Relaxed surfaces of YPd4HgAg (Cmmm)

Miller indices refer to the conventional cell with roughly a = 4.1 Å, b = 28.6 Å, c = 4.1 Å. A slab's termination, or an adsorbate's site, needn't be the most stable one. Unless it was free, the lattice is the bulk crystal's, which may come from another functional.

A (010) slab (2 Ag, 2 Hg, 8 Pd and 2 Y atoms), relaxed in RPBE:
14
Lattice="4.2215 0 0 0 4.2119 0 0 0 27.5891" pbc="T T F"
Hg 2.111 0 7.662
Ag 0 2.106 7.796
Pd 0 0 9.713
Pd 2.111 2.106 9.713
Y 2.111 0 11.749
Pd 0 2.106 11.738
Pd 0 0 13.795
Pd 2.111 2.106 13.795
Y 2.111 0 15.84
Pd 0 2.106 15.851
Pd 0 0 17.876
Pd 2.111 2.106 17.876
Ag 0 2.106 19.793
Hg 2.111 0 19.927

A (010) slab with O added as an adsorbate (8 Ag, 8 Hg, 1 O, 32 Pd and 8 Y atoms), relaxed in RPBE with the first 32 atoms held:
57
Lattice="-8.443 0 0 -4.2215 -8.4237 0 0 0 27.5891" pbc="T T F"
Hg -6.332 -4.212 6.412
Hg -2.111 -4.212 6.412
Hg -6.332 0 6.412
Hg -2.111 0 6.412
Ag -8.443 -6.318 6.546
Ag -4.221 -6.318 6.546
Ag -8.443 -2.106 6.546
Ag -4.221 -2.106 6.546
Pd -10.554 -6.318 8.463
Pd -6.332 -6.318 8.463
Pd -8.443 -4.212 8.463
Pd -4.221 -4.212 8.463
Pd -6.332 -2.106 8.463
Pd -2.111 -2.106 8.463
Pd -4.221 0 8.463
Pd 0 0 8.463
Pd -8.443 -6.318 10.488
Pd -4.221 -6.318 10.488
Y -6.332 -4.212 10.499
Y -2.111 -4.212 10.499
Pd -8.443 -2.106 10.488
Pd -4.221 -2.106 10.488
Y -6.332 0 10.499
Y -2.111 0 10.499
Pd -10.554 -6.318 12.545
Pd -6.332 -6.318 12.545
Pd -8.443 -4.212 12.545
Pd -4.221 -4.212 12.545
Pd -6.332 -2.106 12.545
Pd -2.111 -2.106 12.545
Pd -4.221 0 12.545
Pd 0 0 12.545
Y -6.332 -8.416 14.608
Pd -8.461 -6.318 14.583
Pd -4.204 -6.318 14.583
Y -6.332 -4.219 14.608
Y -2.111 -4.203 14.623
Pd -8.443 -2.106 14.603
Pd -4.221 -2.106 14.603
Y -6.332 -0.009 14.623
Pd -8.443 -8.397 16.625
Pd -4.222 -8.397 16.625
Pd -6.332 -6.318 16.577
Pd -8.443 -4.238 16.625
Pd -4.222 -4.238 16.625
Pd -10.554 -6.318 16.675
Pd -6.332 -2.152 16.66
Pd -2.111 -2.06 16.66
Ag -8.459 -6.318 18.603
Ag -4.206 -6.318 18.603
Ag -8.443 -2.106 18.551
Ag -4.221 -2.106 18.551
Hg -2.111 -4.207 18.678
Hg -6.332 -0.005 18.678
Hg -6.332 -4.122 18.806
Hg -2.111 -0.09 18.806
O -6.332 -6.318 19.597
